Relaxed structures from a DFT study of these cases:
- an O vacancy with 2 N in place of 2 O beside it near the interface of amorphous HfO2 on amorphous In2O3
- an O vacancy near the interface of amorphous HfO2 on amorphous In2O3

They can include metastable forms and reference structures, such as a clean host or a free molecule. Learned potentials proposed many of the starting structures, and made any amorphous part.

A periodic cell (Hf40In52N2O155, charge -2), relaxed in r2SCAN:
249
Lattice="11 0 0 0 11 0 0 0 26.2338" pbc="T T T"
O 10.903 9.495 0.015
Hf 7.734 8.145 0.201
Hf 5.572 5.505 0.321
O 9.539 7.163 0.267
O 5.855 9.482 0.252
O 0.009 4.576 0.386
O 3.892 6.48 0.531
In 9.86 0.242 0.622
O 1.079 0.841 0.571
In 1.814 5.713 0.567
O 7.75 0.867 0.734
O 2.728 3.693 0.996
O 2.809 9.676 1.118
In 5.741 0.359 1.383
In 0.768 2.931 1.432
In 4.351 8.31 1.443
O 3.784 1.28 1.593
O 6.495 7.21 1.642
O 8.667 9.34 1.67
O 9.907 1.996 1.881
In 10.713 8.33 1.913
In 7.933 2.883 2.04
O 5.57 4.628 2.101
O 1.496 7.249 2.082
In 2.122 0.155 2.45
O 6.098 2.037 2.622
In 4.179 3.084 2.7
O 1 4.76 2.896
O 8.261 4.756 2.988
O 0.193 10.193 3.074
O 5.621 10.163 3.2
O 1.372 1.961 3.293
In 7.484 9.174 3.336
O 4.242 7.507 3.411
In 6.505 5.934 3.456
In 10.146 5.344 3.651
In 2.34 6.446 3.799
O 10.002 7.462 3.752
In 10.272 1.419 3.902
O 8.228 2.003 4.081
O 3.479 4.517 4.179
O 7.149 7.574 4.509
O 2.671 10.566 4.492
In 6.324 0.953 4.568
O 4.345 2.005 4.64
O 10.398 3.408 4.721
In 1.539 3.623 4.681
In 4.216 9.049 4.87
O 7.874 10.439 4.934
In 0.782 9.615 5.07
O 2.216 8.053 5.279
O 6.419 4.995 5.414
In 8.305 3.556 5.547
O 1.217 5.597 5.573
O 10.673 0.471 5.688
O 9.23 5.48 5.707
In 8.938 7.509 5.681
In 4.789 3.718 5.817
In 3.184 0.88 6.134
O 6.681 2.362 6.235
O 5.074 10.683 6.157
O 1.806 2.561 6.436
O 10.333 8.901 6.472
O 4.591 7.914 6.655
In 8.942 10.547 6.679
In 2.597 6.74 6.999
In 10.718 4.975 7.131
O 4.158 5.202 7.214
In 5.998 6.334 7.171
O 7.554 7.881 7.199
O 9.592 3.102 7.399
In 0.304 1.573 7.528
O 4.192 2.35 7.456
O 1.862 10.901 7.563
In 5.965 1.356 7.899
In 5.672 9.319 7.922
O 1.574 5.064 8.149
O 7.356 10.749 8.103
O 10.072 0.105 8.388
O 10.067 6.558 8.352
In 2.946 3.612 8.554
O 7.246 5.143 8.606
O 1.684 7.735 8.564
In 0.275 9.233 8.608
O 4.664 10.943 9.022
In 8.201 7.176 9.141
O 5.926 7.635 9.145
O 1.481 2.165 9.326
In 8.643 3.483 9.329
In 2.603 0.317 9.598
O 6.574 2.38 9.619
O 9.457 8.88 9.721
O 10.449 4.352 9.831
In 0.746 6.112 9.766
In 8.575 10.816 10.031
O 4.001 4.25 10.179
In 5.997 4.491 10.223
O 1.195 10.041 10.408
O 9.293 1.811 10.603
In 5.532 0.834 10.909
O 6.619 10.02 10.925
In 0.326 2.919 11.041
In 5.569 8.032 11.242
O 3.552 1.19 11.296
O 7.834 4.269 11.271
O 7.814 7.324 11.25
O 1.601 4.745 11.493
O 0.385 7.209 11.459
N 3.497 7.555 11.452
O 5.72 5.879 11.787
In 9.581 8.247 11.852
In 3.597 5.503 11.985
In 1.948 8.785 11.965
O 9.003 10.324 12.104
In 8.294 2.605 12.422
O 6.704 1.257 12.531
O 0.933 1.636 12.667
O 10.219 3.679 12.838
In 7.609 5.808 12.812
In 0.182 5.531 12.927
In 3.009 2.297 13.02
O 4.449 3.739 13.092
In 10.588 0.002 13.262
O 5.658 8.847 13.335
O 10.952 8.955 13.349
In 7.171 10.306 13.251
O 9.427 6.694 13.427
O 9.266 1.551 13.99
O 7.252 3.663 14.157
O 1.62 3.899 14.196
O 3.96 6.026 14.246
In 2.397 10.293 14.37
O 3.714 1.088 14.53
Hf 0.14 2.624 14.582
O 6.564 6.225 14.62
O 0.762 6.409 14.734
Hf 5.352 4.348 14.812
O 8.614 9.156 14.786
Hf 4.756 7.952 14.92
O 0.578 0.551 15.082
Hf 10.429 8.024 15.135
O 6.896 0.358 15.16
Hf 2.398 5.487 15.532
Hf 7.934 2.229 15.573
O 9.706 3.619 15.623
O 1.197 8.832 15.611
O 3.598 3.85 15.946
N 3.849 9.656 15.853
Hf 4.862 0.508 16.108
O 6.219 8.397 16.117
O 5.938 2.655 16.209
O 9.287 6.462 16.286
O 3.355 7.067 16.434
O 9.14 0.856 16.549
Hf 7.268 6.801 16.533
Hf 8.096 10.088 16.518
O 0.899 2.441 16.597
O 5.765 5.352 16.744
O 10.107 9.473 16.918
Hf 2.388 8.652 17.183
Hf 0.102 0.701 17.307
Hf 9.464 4.674 17.29
O 1.711 5.005 17.375
O 8.083 3.197 17.466
O 6.239 10.7 17.483
O 3.66 1.113 17.592
Hf 2.591 3.079 17.635
O 7.987 8.344 17.821
Hf 6.274 3.941 17.983
O 1.468 10.374 17.969
O 0.697 7.479 18.084
O 7.725 5.568 18.273
O 4.437 3.385 18.548
O 10.638 4.434 18.826
Hf 10.032 8.592 18.797
O 8.471 10.429 18.807
O 10.141 1.525 19.012
O 1.553 1.665 18.952
O 3.238 9.014 19.121
Hf 6.598 9.67 19.116
Hf 2.942 0.13 19.346
Hf 1.255 5.844 19.311
O 5.893 7.808 19.345
O 2.165 3.88 19.628
O 3.205 6.198 19.621
O 9.126 7.17 19.916
O 4.982 10.692 19.929
Hf 0.289 2.906 20.107
O 6.162 4.456 20.084
Hf 7.195 6.391 20.203
O 10.5 9.886 20.272
Hf 8.99 0.584 20.402
Hf 4.112 3.673 20.504
Hf 4.058 7.672 20.461
O 7.234 1.786 20.595
O 0.555 7.434 20.622
O 3.707 1.697 20.785
O 7.205 10.225 21.066
O 0.331 4.917 21.188
O 1.965 10.736 21.207
O 9.626 2.47 21.322
O 8.462 5.122 21.307
Hf 5.648 0.768 21.522
O 5.519 6.66 21.502
Hf 0.88 9.092 21.722
Hf 7.47 3.477 21.819
Hf 9.951 6.518 21.815
O 1.128 2.46 21.991
O 3.225 4.699 21.995
O 7.837 7.588 21.989
O 2.835 8.059 22.027
O 5.402 2.846 22.157
O 9.352 0.114 22.376
O 10.048 8.511 22.641
O 4.293 10.925 22.738
Hf 2.506 1.054 22.812
Hf 8.081 9.548 22.868
Hf 1.349 4.442 23.004
O 6.494 4.772 23.207
O 0.693 6.466 23.2
Hf 10.267 1.775 23.264
Hf 6.514 6.795 23.359
O 6.821 0.306 23.532
O 8.242 2.76 23.5
Hf 4.474 4.381 23.611
O 6.195 8.821 23.648
O 0.846 0.587 23.813
O 3.03 2.804 23.825
O 1.193 9.032 23.812
O 9.252 6.273 23.896
O 10.782 3.646 23.99
O 4.594 6.422 23.972
Hf 2.66 7.302 23.988
O 2.521 5.224 24.507
Hf 5.063 10.299 24.537
Hf 10.501 7.864 24.677
O 8.616 9.013 24.797
O 3.165 0.416 24.876
O 3.557 8.904 24.905
O 9.399 1.119 25.014
Hf 7.467 1.751 25.089
In 9.422 4.724 25.304
O 6.914 6.554 25.419
O 4.991 3.891 25.521
O 5.508 1.138 25.579
O 1.311 7.381 25.599
Hf 1.815 10.069 25.556
In 3.554 2.24 25.879
O 7.865 3.582 26.172

A periodic cell (Hf40In52N2O155), relaxed in r2SCAN:
249
Lattice="11 0 0 0 11 0 0 0 26.2338" pbc="T T T"
O 7.772 3.68 0.014
Hf 7.722 8.135 0.213
O 9.538 7.172 0.261
O 5.801 9.437 0.308
Hf 5.711 5.422 0.36
O 10.971 4.624 0.478
In 1.854 5.689 0.511
O 3.992 6.385 0.493
O 1.04 0.877 0.561
In 9.813 0.24 0.65
O 7.703 0.902 0.768
O 2.709 3.691 1.015
O 2.742 9.723 1.071
In 4.172 8.264 1.314
In 5.701 0.329 1.418
In 0.746 2.933 1.415
O 3.763 1.286 1.612
O 6.65 7.074 1.625
O 8.676 9.383 1.631
In 10.77 8.316 1.85
O 9.887 2.011 1.891
O 1.609 7.27 2.018
In 7.9 2.868 2.071
O 5.598 4.579 2.151
In 2.095 0.176 2.427
O 6.079 2.009 2.658
In 4.171 3.081 2.711
O 1.016 4.805 2.927
O 0.208 10.173 3.045
O 8.216 4.681 3.174
O 1.358 1.982 3.294
O 4.293 7.501 3.323
In 7.527 9.199 3.307
O 5.654 10.181 3.26
In 6.439 5.981 3.475
In 10.141 5.359 3.611
O 10.029 7.473 3.694
In 2.372 6.447 3.771
In 10.287 1.454 3.915
O 8.251 1.967 4.09
O 3.495 4.546 4.183
O 2.71 10.559 4.444
O 7.156 7.618 4.493
In 6.35 0.944 4.556
O 4.324 2.033 4.642
In 1.56 3.642 4.668
O 10.413 3.446 4.765
In 4.266 9.054 4.786
O 7.939 10.414 4.93
In 0.826 9.609 5.018
O 2.257 8.049 5.255
In 8.265 3.646 5.421
O 6.371 5.064 5.424
O 1.261 5.616 5.592
In 8.948 7.555 5.621
O 10.744 0.475 5.67
O 9.232 5.532 5.695
In 4.779 3.736 5.82
In 3.201 0.897 6.071
O 5.138 10.735 6.122
O 6.67 2.45 6.156
O 1.837 2.598 6.436
O 10.397 8.883 6.456
O 4.628 7.933 6.574
In 9.028 10.574 6.646
In 10.746 4.937 7.032
In 2.594 6.732 6.996
In 5.983 6.353 7.145
O 7.57 7.903 7.184
O 4.147 5.207 7.256
O 9.637 3.096 7.426
In 0.345 1.603 7.519
O 4.207 2.339 7.473
O 1.92 10.91 7.481
In 6.022 1.349 7.769
In 5.773 9.338 7.795
O 7.447 10.783 8.038
O 1.535 5.029 8.17
O 10.112 6.477 8.333
O 10.174 0.085 8.369
In 2.96 3.632 8.534
In 0.368 9.206 8.516
O 7.246 5.171 8.561
O 1.765 7.665 8.668
O 4.773 10.926 8.94
In 8.262 7.134 9.034
O 5.822 7.685 9.086
O 1.526 2.167 9.347
In 8.684 3.442 9.33
In 2.734 0.373 9.449
O 6.626 2.423 9.479
O 9.556 8.84 9.676
In 0.66 6.028 9.791
O 10.435 4.306 9.997
In 8.746 10.792 9.999
In 5.993 4.489 10.13
O 3.981 4.247 10.22
O 1.397 10.022 10.196
O 9.332 1.759 10.638
In 5.688 0.877 10.72
O 6.831 10.129 10.832
In 0.398 2.871 11.124
O 7.802 7.231 11.074
In 5.727 8.032 11.145
O 3.713 1.098 11.203
O 7.784 4.195 11.243
O 0.434 7.278 11.474
O 1.612 4.878 11.563
In 2.068 8.65 11.56
O 5.697 5.866 11.708
In 9.546 8.124 11.762
In 3.599 5.556 11.988
N 3.799 7.748 12.225
O 9.143 10.128 12.196
O 6.655 1.401 12.47
In 8.373 2.615 12.455
O 1.208 1.816 12.778
In 7.573 5.715 12.754
In 3.244 2.195 12.885
O 10.24 3.621 12.884
In 0.17 5.52 13.067
O 6.19 8.777 13.126
O 1.115 9.661 13.099
In 7.236 10.515 13.1
O 4.304 3.9 13.224
O 9.379 6.614 13.216
In 10.371 10.579 13.792
O 9.303 1.455 14.002
O 7.237 3.644 14.215
O 3.785 0.941 14.443
O 1.423 4.136 14.38
O 6.459 6.18 14.533
Hf 5.03 7.953 14.497
Hf 0.222 2.538 14.582
In 2.333 10.328 14.59
O 3.937 6.21 14.737
O 0.691 6.581 14.838
Hf 5.316 4.348 14.933
O 9.217 9.187 14.938
O 7.005 0.267 15.111
O 0.603 0.46 15.18
Hf 8.01 2.199 15.608
N 4.007 9.464 15.64
O 9.757 3.433 15.701
Hf 2.259 5.523 15.653
Hf 10.488 7.836 15.926
O 6.473 8.407 15.868
O 1.26 8.831 15.868
O 3.543 3.877 16.023
O 9.094 6.095 15.963
Hf 4.986 0.56 16.075
O 5.919 2.527 16.209
Hf 7.271 6.71 16.491
O 9.136 0.798 16.622
O 0.983 2.251 16.582
Hf 8.145 10.011 16.603
O 5.767 5.272 16.796
O 1.323 4.686 17.234
Hf 2.737 8.824 17.195
Hf 9.525 4.632 17.312
O 10.27 9.678 17.261
O 2.542 6.87 17.372
O 6.211 10.584 17.419
Hf 0.127 0.61 17.481
O 3.627 1.008 17.473
O 8.075 3.177 17.49
O 8.436 8.118 17.457
Hf 2.57 2.967 17.61
O 10.884 7.005 17.791
Hf 6.296 3.893 18.087
O 1.616 10.263 18.139
O 7.752 5.554 18.303
O 4.44 3.252 18.574
Hf 1.353 5.872 18.928
O 8.277 10.223 18.892
O 1.52 1.624 19
O 10.563 4.475 18.98
Hf 10.002 8.535 18.972
O 10.089 1.498 19.071
O 3.664 9.11 19.116
Hf 6.319 9.786 19.231
O 6.017 7.822 19.273
Hf 2.949 0.211 19.475
O 2.091 3.914 19.536
O 3.303 6.009 19.71
O 4.995 0.12 19.887
O 6.109 4.477 20.093
O 9.036 7.209 20.064
Hf 0.217 2.955 20.168
Hf 7.187 6.384 20.224
O 0.619 7.547 20.249
Hf 8.92 0.558 20.445
O 10.458 9.959 20.355
Hf 4.015 3.796 20.481
Hf 4.056 7.582 20.465
O 7.214 1.824 20.638
O 3.544 1.824 20.936
O 7.05 10.254 21.144
O 1.965 10.694 21.227
O 8.425 5.117 21.344
O 9.57 2.454 21.374
O 0.21 4.848 21.352
O 5.502 6.682 21.466
Hf 5.616 0.9 21.647
Hf 0.868 9.047 21.682
Hf 7.455 3.493 21.889
Hf 9.941 6.436 21.853
O 1.061 2.457 22.042
O 2.813 8.052 21.952
O 3.15 4.697 22.05
O 7.767 7.596 22.083
O 5.376 2.905 22.206
O 9.258 0.125 22.412
O 10.039 8.475 22.59
O 4.253 10.913 22.736
Hf 2.474 1.085 22.829
Hf 8.029 9.532 22.89
Hf 1.308 4.417 23.053
O 0.761 6.551 23.084
O 6.45 4.822 23.223
Hf 10.225 1.775 23.312
Hf 6.416 6.837 23.387
O 6.755 0.384 23.576
O 8.221 2.828 23.583
Hf 4.433 4.394 23.639
O 6.153 8.867 23.7
O 0.806 0.587 23.849
O 1.177 9.055 23.774
O 2.983 2.823 23.863
O 9.357 6.227 23.905
O 4.499 6.453 23.882
Hf 2.603 7.316 23.957
O 10.784 3.604 24.109
O 2.467 5.246 24.564
Hf 5.007 10.319 24.564
Hf 10.484 7.886 24.654
O 8.609 9.003 24.783
O 3.142 0.45 24.863
O 3.505 8.913 24.92
O 9.33 1.121 25.05
Hf 7.409 1.775 25.132
In 9.41 4.726 25.364
O 6.914 6.567 25.378
O 4.996 3.871 25.522
Hf 1.75 10.13 25.502
O 5.464 1.122 25.636
O 1.266 7.372 25.578
In 3.535 2.25 25.902
O 10.879 9.515 26.225

A periodic cell (Hf40In52N2O155, charge +1, net moment 1 μB), relaxed in r2SCAN:
249
Lattice="11 0 0 0 11 0 0 0 26.2338" pbc="T T T"
O 10.907 9.517 0.03
Hf 5.417 5.614 0.22
Hf 7.698 8.185 0.233
O 5.846 9.539 0.25
O 9.512 7.225 0.338
O 1.065 0.882 0.523
O 10.889 4.6 0.462
O 3.733 6.582 0.523
In 9.804 0.229 0.642
O 7.718 0.878 0.736
In 1.69 5.75 0.812
O 2.662 3.74 0.981
O 2.796 9.771 1.122
In 0.726 2.899 1.317
In 5.7 0.422 1.363
In 4.292 8.375 1.461
O 3.76 1.358 1.572
O 6.37 7.331 1.645
O 8.643 9.402 1.686
O 9.876 2.008 1.853
In 10.683 8.422 1.936
In 7.911 2.92 1.999
O 5.475 4.736 2.018
O 1.5 7.439 2.173
In 2.109 0.235 2.442
O 6.069 2.118 2.599
In 4.152 3.176 2.657
O 0.997 4.936 2.884
O 8.155 4.765 3.066
O 0.156 10.307 3.077
O 1.342 2.059 3.243
O 5.554 10.251 3.199
In 7.399 9.247 3.308
In 6.371 6.02 3.412
O 4.209 7.572 3.455
In 10.075 5.41 3.555
O 9.979 7.517 3.741
In 10.264 1.499 3.875
In 2.305 6.576 3.877
O 8.221 2.045 4.059
O 3.461 4.605 4.166
In 6.297 1.039 4.524
O 7.1 7.632 4.467
O 2.653 10.643 4.464
O 4.314 2.091 4.612
In 1.528 3.713 4.617
O 10.387 3.518 4.686
In 4.186 9.139 4.875
O 7.814 10.485 4.925
In 0.766 9.722 5.055
In 8.236 3.683 5.42
O 6.34 5.1 5.394
O 2.181 8.171 5.384
O 1.258 5.679 5.605
In 8.896 7.597 5.602
O 10.655 0.565 5.672
O 9.189 5.567 5.669
In 4.731 3.804 5.801
In 3.157 0.987 6.074
O 5.06 10.78 6.141
O 6.651 2.479 6.177
O 1.785 2.673 6.4
O 10.308 8.976 6.456
In 8.921 10.657 6.626
O 4.568 7.988 6.658
In 10.718 5.025 7.004
In 5.975 6.405 7.121
In 2.566 6.829 7.075
O 7.543 7.947 7.15
O 4.125 5.277 7.264
O 9.615 3.193 7.426
In 0.283 1.679 7.495
O 4.163 2.417 7.459
O 1.852 10.998 7.485
In 5.969 1.44 7.822
In 5.713 9.411 7.826
O 7.362 10.838 8.077
O 1.505 5.124 8.176
O 10.056 0.185 8.347
O 10.046 6.528 8.337
In 2.933 3.721 8.534
In 0.249 9.313 8.472
O 7.232 5.215 8.621
O 1.66 7.784 8.73
O 4.698 0.014 8.987
In 8.201 7.217 9.056
O 5.935 7.732 9.076
O 1.462 2.274 9.315
In 8.64 3.534 9.338
In 2.647 0.479 9.472
O 6.594 2.47 9.552
O 9.469 8.902 9.69
In 0.595 6.087 9.784
In 8.649 10.868 10.005
O 10.352 4.395 10.083
O 3.981 4.234 10.229
In 5.978 4.545 10.201
O 1.161 10.236 10.177
O 9.284 1.841 10.64
In 5.564 0.941 10.807
O 6.692 10.115 10.882
In 0.335 2.879 11.104
In 5.665 8.105 11.113
O 7.784 7.307 11.195
N 3.542 7.629 11.224
O 3.581 1.19 11.269
O 7.738 4.282 11.379
In 1.869 8.78 11.399
O 1.578 4.882 11.508
O 0.319 7.298 11.507
O 5.643 5.989 11.73
In 9.499 8.243 11.814
In 3.578 5.501 11.996
O 9.043 10.244 12.142
O 6.664 1.351 12.491
In 8.339 2.623 12.484
O 1.025 1.689 12.738
In 7.512 5.859 12.802
O 10.236 3.685 12.938
In 3.085 2.273 13.019
In 0.161 5.539 12.961
O 5.522 8.889 13.132
O 1.135 9.635 13.119
In 7.052 10.386 13.102
O 4.471 3.809 13.196
O 9.403 6.784 13.436
In 10.436 10.764 13.612
O 3.529 6.464 13.948
O 9.341 1.5 14.014
O 1.715 3.897 14.197
O 7.366 3.464 14.303
O 3.754 0.962 14.486
Hf 0.241 2.602 14.567
O 6.306 6.015 14.577
O 9.246 9.276 14.67
In 2.316 10.331 14.683
Hf 4.81 7.92 14.793
Hf 5.504 4.044 14.917
O 0.657 6.189 14.886
O 7.039 0.166 15.081
O 0.625 0.525 15.204
Hf 10.425 7.762 15.401
Hf 2.479 5.456 15.481
O 6.67 8.348 15.539
Hf 8.068 2.002 15.663
O 9.759 3.418 15.737
O 1.189 8.68 15.695
N 3.927 9.541 15.81
O 3.676 3.82 15.934
Hf 4.94 0.453 16.136
O 5.996 2.393 16.241
O 9.12 6.242 16.243
O 3.594 6.983 16.433
Hf 8.106 9.814 16.5
O 9.255 0.562 16.6
O 1.029 2.453 16.594
Hf 7.179 6.655 16.555
O 5.868 5.083 16.784
O 9.852 8.768 17.07
Hf 2.494 8.482 17.259
Hf 0.22 0.779 17.397
Hf 9.43 4.522 17.352
O 1.869 4.998 17.386
O 6.324 10.612 17.419
O 3.645 0.988 17.537
O 8.125 2.988 17.564
Hf 2.672 3.073 17.648
O 7.432 8.18 17.815
O 1.385 10.236 17.978
Hf 6.374 3.775 18.148
O 0.882 7.382 18.109
O 7.752 5.438 18.358
O 4.512 3.221 18.587
O 10.718 4.381 18.788
O 8.577 10.161 18.835
O 1.579 1.602 18.947
O 10.143 1.509 19.018
Hf 10.31 8.549 19.047
Hf 6.606 9.62 19.142
O 3.281 8.95 19.154
Hf 1.342 5.761 19.333
Hf 2.971 0.06 19.386
O 2.212 3.815 19.624
O 5.843 7.853 19.645
O 3.273 6.142 19.676
O 9.149 7.197 19.902
O 5.012 10.748 19.866
Hf 0.31 2.869 20.135
O 6.158 4.444 20.132
Hf 7.2 6.392 20.25
Hf 8.998 0.522 20.407
O 10.597 9.97 20.424
O 7.253 1.788 20.546
Hf 4.14 3.626 20.539
O 0.57 7.504 20.611
Hf 4.056 7.59 20.637
O 3.688 1.655 20.828
O 7.222 10.234 21.059
O 0.366 4.917 21.156
O 2.053 10.651 21.228
O 9.645 2.438 21.321
O 8.48 5.119 21.325
Hf 5.673 0.75 21.523
O 5.503 6.532 21.645
Hf 7.505 3.452 21.838
Hf 9.957 6.52 21.861
Hf 0.935 9.088 21.875
O 1.143 2.434 21.991
O 3.242 4.668 21.983
O 7.845 7.573 21.983
O 5.433 2.813 22.151
O 2.82 7.983 22.181
O 9.305 0.121 22.387
O 10.048 8.505 22.689
O 4.321 10.875 22.716
Hf 2.561 1.046 22.8
Hf 8.066 9.541 22.897
Hf 1.365 4.435 23.008
O 0.631 6.422 23.22
Hf 10.286 1.734 23.27
O 6.548 4.713 23.264
Hf 6.623 6.735 23.437
O 6.821 0.278 23.52
O 8.288 2.733 23.5
Hf 4.496 4.384 23.609
O 0.867 0.488 23.737
O 6.201 8.773 23.668
O 3.047 2.8 23.806
O 9.16 6.27 23.907
O 1.187 8.952 23.937
O 10.816 3.606 24.012
O 4.703 6.371 24.199
Hf 2.669 7.261 24.175
O 2.567 5.199 24.446
Hf 5.07 10.282 24.546
O 3.178 0.44 24.84
Hf 10.467 7.849 24.751
O 8.595 9.019 24.823
O 9.41 1.079 25.012
O 3.549 8.919 24.982
Hf 7.471 1.732 25.085
In 9.397 4.672 25.261
O 5.501 1.153 25.544
O 4.966 3.896 25.53
O 6.966 6.534 25.499
Hf 1.804 10.149 25.561
O 1.219 7.234 25.66
In 3.549 2.279 25.86
O 7.88 3.53 26.144

A periodic cell (Hf40In52N2O155, charge +2), relaxed in r2SCAN:
249
Lattice="11 0 0 0 11 0 0 0 26.2338" pbc="T T T"
O 10.874 9.484 0.021
Hf 5.526 5.484 0.338
O 9.498 7.175 0.336
Hf 7.691 8.133 0.259
O 5.793 9.462 0.271
O 10.928 4.56 0.443
O 1.048 0.832 0.534
O 3.834 6.447 0.54
In 9.792 0.207 0.645
O 7.697 0.85 0.737
In 1.741 5.696 0.701
O 2.686 3.681 0.976
O 2.781 9.701 1.1
In 5.695 0.339 1.398
In 0.736 2.875 1.367
In 4.269 8.286 1.429
O 3.756 1.286 1.584
O 6.455 7.183 1.655
O 8.643 9.37 1.684
O 9.88 1.969 1.873
In 10.704 8.357 1.931
In 7.908 2.862 2.047
O 5.548 4.61 2.107
O 1.52 7.333 2.124
In 2.11 0.162 2.446
O 6.079 2.021 2.631
In 4.162 3.075 2.692
O 1.012 4.826 2.872
O 8.199 4.695 3.12
O 0.184 10.217 3.083
O 5.612 10.172 3.236
O 1.355 1.979 3.26
O 4.252 7.497 3.417
In 7.477 9.192 3.356
In 6.423 5.967 3.462
In 10.125 5.362 3.586
O 9.986 7.473 3.744
In 2.346 6.476 3.826
In 10.284 1.43 3.9
O 8.245 1.965 4.07
O 3.481 4.527 4.172
In 6.33 0.951 4.55
O 7.127 7.589 4.521
O 2.688 10.56 4.47
O 4.331 2.012 4.633
In 1.554 3.631 4.632
O 10.412 3.45 4.72
In 4.242 9.057 4.861
O 7.884 10.423 4.965
In 0.806 9.622 5.057
O 2.239 8.072 5.332
In 8.256 3.628 5.403
O 6.364 5.031 5.406
O 1.262 5.61 5.565
O 10.717 0.486 5.685
O 9.207 5.513 5.675
In 8.93 7.541 5.655
In 4.761 3.721 5.811
In 3.198 0.889 6.088
O 5.112 10.707 6.146
O 6.675 2.426 6.169
O 1.831 2.569 6.403
O 10.365 8.895 6.483
O 4.618 7.916 6.657
In 9.006 10.585 6.661
In 10.746 4.941 6.981
In 2.611 6.733 7.017
In 6.004 6.331 7.12
O 7.547 7.895 7.207
O 4.162 5.197 7.259
O 9.656 3.104 7.414
In 0.341 1.606 7.513
O 4.202 2.332 7.475
O 1.893 10.872 7.517
In 6.021 1.363 7.802
In 5.771 9.323 7.852
O 1.551 5.012 8.121
O 7.436 10.784 8.084
O 10.063 6.453 8.313
O 10.161 0.104 8.389
In 0.356 9.239 8.529
In 2.987 3.637 8.557
O 7.263 5.176 8.575
O 1.736 7.682 8.668
O 4.771 10.933 8.962
In 8.232 7.147 9.084
O 5.911 7.689 9.184
O 1.553 2.145 9.346
In 8.716 3.499 9.299
In 2.715 0.31 9.465
O 6.654 2.423 9.525
In 0.661 6.033 9.703
O 9.525 8.863 9.678
O 10.471 4.314 10.017
In 8.693 10.828 9.995
O 4.047 4.234 10.22
In 6.041 4.509 10.167
O 1.337 10.016 10.318
O 9.369 1.791 10.617
In 5.663 0.892 10.759
O 6.766 10.107 10.901
In 0.429 2.824 11.085
O 3.671 1.011 11.218
O 7.861 4.299 11.249
O 7.881 7.245 11.197
In 5.713 8.057 11.232
O 0.399 7.209 11.421
O 1.701 4.808 11.46
In 9.613 8.245 11.746
In 2.004 8.633 11.672
O 5.716 5.862 11.788
In 3.645 5.455 12.029
O 9.1 10.228 12.175
N 3.746 7.731 12.257
In 8.397 2.656 12.375
O 6.729 1.408 12.462
O 1.129 1.693 12.825
O 10.29 3.674 12.846
In 7.628 5.802 12.805
In 0.267 5.491 12.859
In 3.193 1.966 12.952
In 7.156 10.495 13.144
O 4.406 3.562 13.188
O 6.176 8.722 13.262
O 0.707 9.238 13.348
O 9.499 6.813 13.396
In 10.364 10.816 13.686
O 9.348 1.62 13.992
O 7.31 3.764 14.134
O 4.315 0.489 14.158
O 1.533 4.099 14.304
O 4.048 5.907 14.286
O 0.897 6.531 14.541
Hf 4.834 7.869 14.49
Hf 0.228 2.66 14.618
O 6.562 6.295 14.595
Hf 5.365 4.318 14.814
O 9.123 9.368 14.909
In 1.982 9.912 14.946
N 4.027 10.18 14.9
O 7.127 0.401 15.13
Hf 10.355 7.713 15.128
O 0.636 0.514 15.221
Hf 8.028 2.327 15.533
Hf 2.421 5.552 15.507
O 9.73 3.697 15.636
O 3.582 3.846 15.944
Hf 5.082 0.67 16.133
O 5.941 2.622 16.117
O 3.238 7.544 16.108
O 5.909 8.343 16.087
O 0.894 8.601 16.05
O 9.184 6.474 16.235
O 9.255 1.057 16.582
O 0.936 2.496 16.599
Hf 7.087 6.894 16.577
Hf 8.282 10.277 16.626
O 5.688 5.337 16.739
Hf 9.386 4.709 17.313
O 1.744 5.155 17.347
O 3.665 1.134 17.424
O 10.189 9.892 17.373
O 6.261 10.678 17.378
Hf 0.195 0.708 17.463
O 8.017 3.245 17.454
Hf 2.579 3.157 17.612
Hf 2.179 8.26 17.669
O 8.02 8.435 17.684
O 1.718 10.282 17.864
Hf 6.245 3.991 18.046
O 0.403 7.374 18.212
O 7.652 5.627 18.285
O 4.437 3.314 18.573
O 10.61 4.39 18.788
O 1.579 1.651 18.929
O 8.302 10.518 18.877
Hf 9.899 8.643 18.951
O 10.154 1.488 19.098
Hf 6.49 9.703 19.122
O 2.906 6.644 19.249
O 3.438 9.112 19.152
Hf 3.01 0.158 19.339
O 5.892 7.805 19.333
Hf 1.088 5.791 19.439
O 2.166 3.946 19.608
O 5.05 10.929 19.825
O 8.98 7.216 19.987
Hf 0.272 2.877 20.149
O 6.101 4.465 20.096
Hf 7.121 6.389 20.291
O 10.417 9.924 20.376
Hf 8.928 0.611 20.477
Hf 4.11 3.581 20.549
Hf 3.996 7.67 20.506
O 7.214 1.808 20.654
O 0.446 7.452 20.694
O 3.626 1.671 20.858
O 7.11 10.173 21.102
O 1.96 10.677 21.138
O 0.268 4.883 21.186
O 8.446 5.098 21.305
O 9.612 2.466 21.368
O 5.431 6.683 21.504
Hf 5.66 0.759 21.604
Hf 0.826 9.108 21.806
Hf 7.458 3.483 21.886
O 3.223 4.751 21.909
Hf 9.866 6.525 21.908
O 1.121 2.445 21.97
O 2.759 8.029 22.023
O 7.778 7.534 22.076
O 5.377 2.826 22.183
O 9.249 0.124 22.432
O 9.978 8.509 22.707
O 4.254 10.848 22.707
Hf 2.498 1.024 22.777
Hf 8.021 9.531 22.92
Hf 1.328 4.411 23.014
O 6.436 4.803 23.173
O 0.654 6.42 23.196
Hf 10.239 1.74 23.307
Hf 6.432 6.811 23.442
O 6.761 0.325 23.532
O 8.229 2.805 23.566
Hf 4.418 4.391 23.612
O 0.807 0.5 23.719
O 6.133 8.834 23.662
O 2.992 2.801 23.767
O 1.144 8.971 23.866
O 10.798 3.6 24.021
O 9.233 6.237 23.957
O 4.528 6.431 23.989
Hf 2.58 7.266 24.041
O 2.511 5.184 24.467
Hf 4.996 10.281 24.564
O 3.119 0.434 24.831
Hf 10.442 7.842 24.753
O 8.544 8.994 24.84
O 3.492 8.897 24.924
O 9.362 1.109 25.038
Hf 7.416 1.746 25.125
In 9.389 4.65 25.309
O 6.87 6.544 25.443
O 4.971 3.879 25.497
O 5.458 1.12 25.587
O 1.237 7.274 25.635
Hf 1.772 10.098 25.56
In 3.531 2.244 25.863
O 7.811 3.568 26.206
